Relaxed structures: I4/mmm In(101) on Pm-3m CsPbCl3(100)

10 cells of In(101) on 3 of CsPbCl3(100), with [1-3-1] along [010]; the film is strained by +1.6% and −2.0% in the plane and +0.6% along its normal. The learned potential PET-MAD placed the film on the substrate, for up to three pairs of terminations. DFT then relaxed up to 6 Å on each side of the interface, with the rest of the substrate held and the rest of the film rigid, and the same atoms of each slab alone.

The interface (Cl36Cs12In50Pb12), relaxed in r2SCAN+rVV10:
110
Lattice="5.6251 0 0 0 16.8754 0 0 0 48" pbc="T T F"
Cl 2.775 2.801 7.244
Cl 2.775 8.427 7.244
Cl 2.775 14.052 7.244
Cs 5.617 -0.002 7.788
Cs 5.617 5.624 7.788
Cs 5.617 11.249 7.788
Pb 2.801 2.815 10.014
Pb 2.801 8.44 10.014
Pb 2.801 14.065 10.014
Cl 2.793 0.001 10.148
Cl 2.793 5.627 10.148
Cl 2.793 11.252 10.148
Cl 5.617 2.798 10.152
Cl 5.617 8.424 10.152
Cl 5.617 14.049 10.152
Cs 0 0 12.94
Cl 2.813 2.813 12.94
Cs 0 5.625 12.94
Cl 2.813 8.438 12.94
Cs 0 11.25 12.94
Cl 2.813 14.063 12.94
Cl 2.813 0 15.752
Cl 0 2.813 15.752
Pb 2.813 2.813 15.752
Cl 2.813 5.625 15.752
Cl 0 8.438 15.752
Pb 2.813 8.438 15.752
Cl 2.813 11.25 15.752
Cl 0 14.063 15.752
Pb 2.813 14.063 15.752
Cs 0 0 18.565
Cl 2.813 2.813 18.565
Cs 0 5.625 18.565
Cl 2.813 8.438 18.565
Cs 0 11.25 18.565
Cl 2.813 14.063 18.565
Cl 2.813 0 21.377
Cl 0 2.813 21.377
Pb 2.813 2.813 21.377
Cl 2.813 5.625 21.377
Cl 0 8.438 21.377
Pb 2.813 8.438 21.377
Cl 2.813 11.25 21.377
Cl 0 14.063 21.377
Pb 2.813 14.063 21.377
Cs 0.023 0.029 24.105
Cs 0.017 5.59 24.1
Cl 2.826 2.804 24.199
Cl 2.819 8.669 24.217
Cs 0.016 11.25 24.206
Cl 2.818 13.832 24.217
Cl 2.826 0.014 26.393
Cl 2.822 5.604 26.377
Cl 0.015 2.808 26.638
Cl 0.009 8.383 26.608
Cl 0.01 14.1 26.606
Pb 2.827 8.323 26.941
Cl 2.841 11.246 26.918
Pb 2.827 14.169 26.943
Pb 2.831 2.814 26.957
In 2.881 11.232 29.781
In 0.118 2.785 29.875
In 0.108 6.183 29.905
In 0.078 9.559 29.94
In 0.067 12.905 29.945
In 0.088 16.267 29.903
In 2.921 1.008 29.991
In 2.937 4.556 30.009
In 2.914 7.87 30.203
In 2.89 14.577 30.208
In 4.856 1.138 32.707
In 2.038 2.803 32.684
In 4.86 4.482 32.711
In 2.034 6.137 32.749
In 4.904 7.866 32.735
In 2.053 9.598 32.734
In 4.85 11.245 32.717
In 2.044 12.887 32.748
In 4.896 14.628 32.734
In 2.03 16.348 32.745
In 1.219 1.039 35.427
In 4.032 2.726 35.427
In 1.219 4.414 35.427
In 4.032 6.101 35.427
In 1.219 7.789 35.427
In 4.032 9.476 35.427
In 1.219 11.164 35.427
In 4.032 12.851 35.427
In 1.219 14.539 35.427
In 4.032 16.226 35.427
In 3.109 1.011 38.073
In 0.297 2.699 38.073
In 3.109 4.386 38.073
In 0.297 6.074 38.073
In 3.109 7.761 38.073
In 0.297 9.449 38.073
In 3.109 11.136 38.073
In 0.297 12.824 38.073
In 3.109 14.511 38.073
In 0.297 16.199 38.073
In 5.009 1.002 40.786
In 2.196 2.69 40.786
In 5.009 4.378 40.786
In 2.196 6.065 40.786
In 5.009 7.753 40.786
In 2.196 9.44 40.786
In 5.009 11.128 40.786
In 2.196 12.815 40.786
In 5.009 14.503 40.786
In 2.196 16.19 40.786

The strained slab of I4/mmm In(101) alone (In50), relaxed in r2SCAN+rVV10:
50
Lattice="5.6251 0 0 0 16.8754 0 0 0 24" pbc="T T F"
In 2.959 1.116 6.58
In 0.146 2.803 6.577
In 2.959 4.488 6.579
In 0.146 6.178 6.589
In 2.957 7.863 6.586
In 0.144 9.551 6.584
In 2.956 11.24 6.58
In 0.143 12.93 6.584
In 2.956 14.616 6.587
In 0.145 16.303 6.59
In 4.87 1.134 9.302
In 2.056 2.816 9.3
In 4.87 4.502 9.302
In 2.062 6.189 9.304
In 4.875 7.88 9.305
In 2.062 9.567 9.302
In 4.873 11.255 9.302
In 2.062 12.941 9.302
In 4.876 14.631 9.305
In 2.063 16.319 9.304
In 1.179 1.178 11.99
In 3.991 2.865 11.99
In 1.179 4.553 11.99
In 3.991 6.24 11.99
In 1.179 7.928 11.99
In 3.991 9.616 11.99
In 1.179 11.303 11.99
In 3.991 12.991 11.99
In 1.179 14.678 11.99
In 3.991 16.366 11.99
In 3.068 1.15 14.636
In 0.256 2.838 14.636
In 3.068 4.525 14.636
In 0.256 6.213 14.636
In 3.068 7.9 14.636
In 0.256 9.588 14.636
In 3.068 11.275 14.636
In 0.256 12.963 14.636
In 3.068 14.65 14.636
In 0.256 16.338 14.636
In 4.968 1.142 17.348
In 2.156 2.829 17.348
In 4.968 4.517 17.348
In 2.156 6.204 17.348
In 4.968 7.892 17.348
In 2.156 9.579 17.348
In 4.968 11.267 17.348
In 2.156 12.954 17.348
In 4.968 14.642 17.348
In 2.156 16.33 17.348

The interface (Cl36Cs12In50Pb12), relaxed in r2SCAN+rVV10:
110
Lattice="5.6251 0 0 0 16.8754 0 0 0 48" pbc="T T F"
Pb 2.801 2.806 7.238
Pb 2.801 8.431 7.238
Pb 2.801 14.056 7.238
Cl 5.622 2.8 7.632
Cl 2.805 5.62 7.632
Cl 5.622 8.426 7.632
Cl 2.805 11.245 7.632
Cl 5.622 14.051 7.632
Cl 2.805 16.87 7.632
Cl 2.81 2.803 9.913
Cl 2.81 8.428 9.913
Cl 2.81 14.053 9.913
Cs 5.623 5.618 9.96
Cs 5.623 11.243 9.96
Cs 5.623 16.868 9.96
Cl 2.813 0 12.784
Cl 0 2.813 12.784
Pb 2.813 2.813 12.784
Cl 2.813 5.625 12.784
Cl 0 8.438 12.784
Pb 2.813 8.438 12.784
Cl 2.813 11.25 12.784
Cl 0 14.063 12.784
Pb 2.813 14.063 12.784
Cs 0 0 15.597
Cl 2.813 2.813 15.597
Cs 0 5.625 15.597
Cl 2.813 8.438 15.597
Cs 0 11.25 15.597
Cl 2.813 14.063 15.597
Cl 2.813 0 18.409
Cl 0 2.813 18.409
Pb 2.813 2.813 18.409
Cl 2.813 5.625 18.409
Cl 0 8.438 18.409
Pb 2.813 8.438 18.409
Cl 2.813 11.25 18.409
Cl 0 14.063 18.409
Pb 2.813 14.063 18.409
Cs 0 0 21.222
Cl 2.813 2.813 21.222
Cs 0 5.625 21.222
Cl 2.813 8.438 21.222
Cs 0 11.25 21.222
Cl 2.813 14.063 21.222
Cl 2.806 16.871 23.74
Cl 5.621 2.838 23.952
Cl 2.807 5.617 24.01
Cl 5.623 8.446 23.981
Cl 5.62 14.032 23.961
Pb 2.808 2.778 24.084
Pb 2.811 8.427 24.092
Cl 2.794 11.255 24.11
Pb 2.808 14.093 24.084
Cs 5.62 0.02 26.29
Cs 5.62 5.62 26.351
Cs 5.6 11.258 26.377
Cl 2.801 2.461 26.855
Cl 2.829 8.307 26.896
Cl 2.82 14.422 26.87
In 2.836 1.495 29.897
In 2.833 8.234 29.881
In 2.836 14.972 29.865
In 0.017 3.162 30.008
In 2.836 4.867 30.018
In 2.838 11.601 30.022
In 0.018 13.311 30.054
In 0.022 6.569 30.189
In 0.021 9.889 30.15
In 0.033 16.662 30.195
In 1.919 3.144 32.73
In 1.925 13.307 32.739
In 4.714 1.498 32.761
In 4.729 4.818 32.761
In 1.944 6.54 32.781
In 4.71 8.232 32.803
In 1.938 9.911 32.769
In 4.732 11.619 32.757
In 4.711 14.957 32.773
In 1.948 16.661 32.777
In 1.042 1.487 35.439
In 3.855 3.175 35.439
In 1.042 4.862 35.439
In 3.855 6.55 35.439
In 1.042 8.237 35.439
In 3.855 9.925 35.439
In 1.042 11.613 35.439
In 3.855 13.3 35.439
In 1.042 14.988 35.439
In 3.855 16.675 35.439
In 2.932 1.46 38.085
In 0.119 3.147 38.085
In 2.932 4.835 38.085
In 0.119 6.522 38.085
In 2.932 8.21 38.085
In 0.119 9.897 38.085
In 2.932 11.585 38.085
In 0.119 13.273 38.085
In 2.932 14.96 38.085
In 0.119 16.648 38.085
In 4.832 1.451 40.797
In 2.019 3.139 40.797
In 4.832 4.826 40.797
In 2.019 6.514 40.797
In 4.832 8.201 40.797
In 2.019 9.889 40.797
In 4.832 11.576 40.797
In 2.019 13.264 40.797
In 4.832 14.952 40.797
In 2.019 16.639 40.797
